Relaxed structures: Fdd2 Sr3As4(110) on P63mc InN(11-20)

1 cell of Sr3As4(110) on 2 of InN(11-20), with [001] along [1-100]; the film is strained by +2.5% and −1.6% in the plane and +0.0% along its normal. The learned potential PET-MAD placed the film on the substrate, for up to three pairs of terminations. DFT then relaxed up to 6 Å on each side of the interface, with the rest of the substrate held and the rest of the film rigid, and the same atoms of each slab alone.

The strained slab of Fdd2 Sr3As4(110) alone (32 As and 24 Sr atoms), relaxed in r2SCAN+rVV10:
56
Lattice="0 6.1322 0 -11.4461 0 0 0 0 35.84" pbc="T T F"
As -3.04 0.736 6.645
Sr -0.396 2.001 7.492
Sr -5.862 0.537 7.593
As -8.991 0.592 8.212
As -10.928 5.207 8.294
As -3.431 2.374 8.386
Sr -2.574 5.316 9.336
Sr -8.494 3.719 9.477
As -5.784 5.072 10.173
As -7.584 0.666 10.33
As -1.807 2.192 10.356
Sr -10.645 0.467 11.222
Sr -4.849 2.022 11.283
As -2.161 0.514 12.193
As -9.829 3.607 12.266
Sr -7.121 5.075 13.12
Sr -1.384 3.54 13.156
As -4.439 3.717 14.045
As -6.284 2.066 14.093
As -10.227 5.246 14.092
Sr -3.655 0.649 15.053
Sr -9.383 2.182 15.054
As -1.047 2.1 16.022
As -8.561 5.26 16.009
As -2.904 3.726 16.058
Sr -5.942 3.536 16.948
Sr -0.205 5.098 16.986
As -8.946 3.617 17.841
As -5.152 0.541 17.983
Sr -2.444 2.009 18.837
Sr -8.153 0.473 18.873
As -11.209 0.651 19.762
As -5.55 2.18 19.81
As -1.607 5.133 19.81
Sr -10.424 3.715 20.77
Sr -4.706 5.248 20.771
As -3.884 2.194 21.727
As -7.816 5.166 21.74
As -9.673 0.66 21.775
Sr -1.265 0.47 22.665
Sr -6.974 2.032 22.704
As -4.269 0.551 23.558
As -0.475 3.607 23.701
Sr -9.243 5.102 24.541
Sr -3.467 3.529 24.598
As -6.525 3.741 25.496
As -0.872 5.282 25.494
As -8.328 2.014 25.65
Sr -5.616 0.65 26.327
Sr -0.09 2.238 26.512
As -10.673 5.455 27.428
As -3.19 2.136 27.524
As -5.121 3.679 27.609
Sr -8.239 3.621 28.226
Sr -2.276 5.068 28.339
As -11.072 3.819 29.195
